Relaxed crystal structures

YMn2O6 (P-31m), relaxed in r2SCAN:
{"group": "P-31m", "cell": {"a": 4.885, "c": 4.865}, "sites": [["Y", "1a", 0, 0, 0], ["Mn", "2d", "1/3", "2/3", 0.5], ["O", "6k", 0.3684, 0, 0.287]]}
